Relaxed point defects in KNaSe (Pnma)

Each is one defect in a periodic cell, named by the atoms that it adds and removes. Nearby atoms may have rearranged, and its site needn't be the most stable one. Unless it was free, the lattice is the bulk crystal's, which may come from another functional.

As in place of one Se atom (AsK16Na16Se15, charge +1, atomic moments summing to 0.9 μB), relaxed in r2SCAN+rVV10:
48
Lattice="-8.0038 0 8.5703 -8.0038 0 -8.5703 -8.0038 -9.5788 0" pbc="T T T"
Na -13.187 -5.993 -7.919
K -15.904 -8.378 -6.986
K -11.923 -3.624 -5.87
Se -14.248 -5.995 -5.152
Se -6.264 -1.226 -5.224
Na -9.197 -1.193 -4.955
Na -14.859 -8.437 -3.777
Na -14.826 -3.583 -3.656
Na -6.823 -3.597 -3.661
Se -17.713 -8.382 -3.354
Se -9.759 -3.581 -3.409
K -4.052 -1.277 -2.76
K -12.018 -5.891 -2.729
K -12.089 -1.188 -2.685
K -8.055 -5.961 -1.625
K -16.158 -5.896 -1.642
K -8.15 -1.287 -1.65
Se -21.768 -8.381 -0.897
As -13.73 -8.376 -0.904
Se -13.763 -3.623 -0.912
Se -5.77 -3.577 -0.896
Na -10.598 -8.358 -0.663
Na -10.828 -3.575 -0.652
Na -18.838 -8.379 -0.642
Na -13.179 -1.203 0.628
Na -5.17 -1.345 0.74
Na -13.186 -5.901 0.754
Se -18.254 -5.977 0.887
Se -10.27 -5.992 0.874
Se -10.238 -1.192 0.888
Se -2.306 -1.16 0.862
K -15.939 -3.591 1.597
K -7.946 -3.603 1.614
K -16.014 -8.354 1.714
K -19.944 -8.388 2.656
K -11.913 -8.361 2.74
K -11.923 -3.575 2.688
Se -14.268 -5.992 3.42
Se -6.261 -1.172 3.382
Na -17.195 -5.969 3.641
Na -9.187 -5.994 3.628
Na -9.189 -1.21 3.636
Na -14.834 -8.37 4.961
Se -17.8 -8.378 5.167
Se -9.755 -3.595 5.165
K -12.087 -5.99 5.899
K -8.066 -1.214 6.954
Na -10.841 -3.593 7.911

As in place of one Se atom (AsK16Na16Se15, charge +3), loosely relaxed in r2SCAN+rVV10:
48
Lattice="-8.0038 0 8.5703 -8.0038 0 -8.5703 -8.0038 -9.5788 0" pbc="T T T"
Na -13.296 -5.934 -7.945
K -15.894 -8.382 -6.844
K -12.038 -3.685 -5.82
Se -14.336 -6.03 -5.192
Se -6.329 -1.151 -5.197
Na -9.246 -1.147 -4.853
Na -14.962 -8.38 -3.805
Na -14.82 -3.74 -3.651
Na -6.812 -3.433 -3.652
Se -9.827 -3.563 -3.446
Se -17.726 -8.384 -3.233
K -11.965 -6.117 -2.743
K -3.96 -1.061 -2.74
K -12.137 -1.245 -2.593
K -7.923 -5.71 -1.873
K -16.281 -5.871 -1.607
K -8.277 -1.307 -1.602
Na -9.192 -8.365 -1.133
Se -22.037 -8.375 -0.914
Se -13.814 -3.776 -0.861
Se -5.808 -3.401 -0.855
Na -10.955 -3.657 -0.724
Na -18.973 -8.376 -0.624
As -11.827 -8.375 -0.098
Na -13.306 -1.24 0.618
Se -10.448 -6.434 0.701
Se -2.442 -0.741 0.674
Se -18.371 -5.891 0.832
Se -10.374 -1.285 0.83
Na -13.317 -5.923 0.9
Na -5.302 -1.257 0.907
K -15.973 -3.594 1.645
K -7.971 -3.592 1.651
K -16.157 -8.377 1.765
K -20.036 -8.378 2.544
K -12.039 -3.495 2.741
K -12.053 -8.382 3.167
Na -17.242 -5.894 3.54
Se -14.306 -5.91 3.498
Na -9.247 -1.291 3.535
Se -6.308 -1.262 3.497
Na -9.257 -6.045 3.718
Se -17.737 -8.383 4.791
Na -14.893 -8.373 4.88
Se -9.828 -3.621 5.12
K -12.137 -5.935 5.976
K -7.929 -1.459 6.695
Na -10.952 -3.52 7.841

As in place of one Se atom (AsK16Na16Se15, charge +2, atomic moments summing to 0.5 μB), loosely relaxed in r2SCAN+rVV10:
48
Lattice="-8.0038 0 8.5703 -8.0038 0 -8.5703 -8.0038 -9.5788 0" pbc="T T T"
Na -13.312 -5.959 -7.934
K -15.958 -8.372 -6.82
K -12.023 -3.656 -5.865
Se -14.314 -6.034 -5.166
Se -6.317 -1.151 -5.183
Na -9.27 -1.157 -4.906
Na -14.924 -8.386 -3.741
Na -14.812 -3.72 -3.658
Na -6.812 -3.455 -3.657
Se -9.831 -3.557 -3.459
Se -17.733 -8.377 -3.268
K -11.959 -6.135 -2.676
K -3.965 -1.053 -2.691
K -12.14 -1.248 -2.604
K -7.977 -5.724 -1.84
K -16.256 -5.886 -1.622
K -8.251 -1.291 -1.615
Na -9.288 -8.362 -1.062
Se -22.045 -8.379 -0.899
Se -13.824 -3.733 -0.862
Se -5.816 -3.458 -0.858
Na -10.937 -3.64 -0.71
Na -18.972 -8.371 -0.64
As -11.853 -8.416 -0.072
Na -13.302 -1.225 0.629
Se -10.357 -6.165 0.724
Se -2.4 -0.972 0.716
Se -18.366 -5.927 0.822
Se -10.365 -1.242 0.818
Na -13.282 -5.952 0.854
Na -5.319 -1.243 0.854
K -16.005 -3.563 1.625
K -8.01 -3.628 1.623
K -16.107 -8.381 1.74
K -20.019 -8.377 2.567
K -12.015 -3.525 2.697
K -12.049 -8.376 3.135
Na -17.244 -5.9 3.531
Se -14.31 -5.911 3.478
Na -9.249 -1.29 3.532
Se -6.312 -1.263 3.485
Na -9.269 -6.011 3.658
Se -17.718 -8.381 4.809
Na -14.89 -8.373 4.894
Se -9.831 -3.62 5.121
K -12.141 -5.926 5.968
K -7.977 -1.443 6.723
Na -10.931 -3.534 7.866
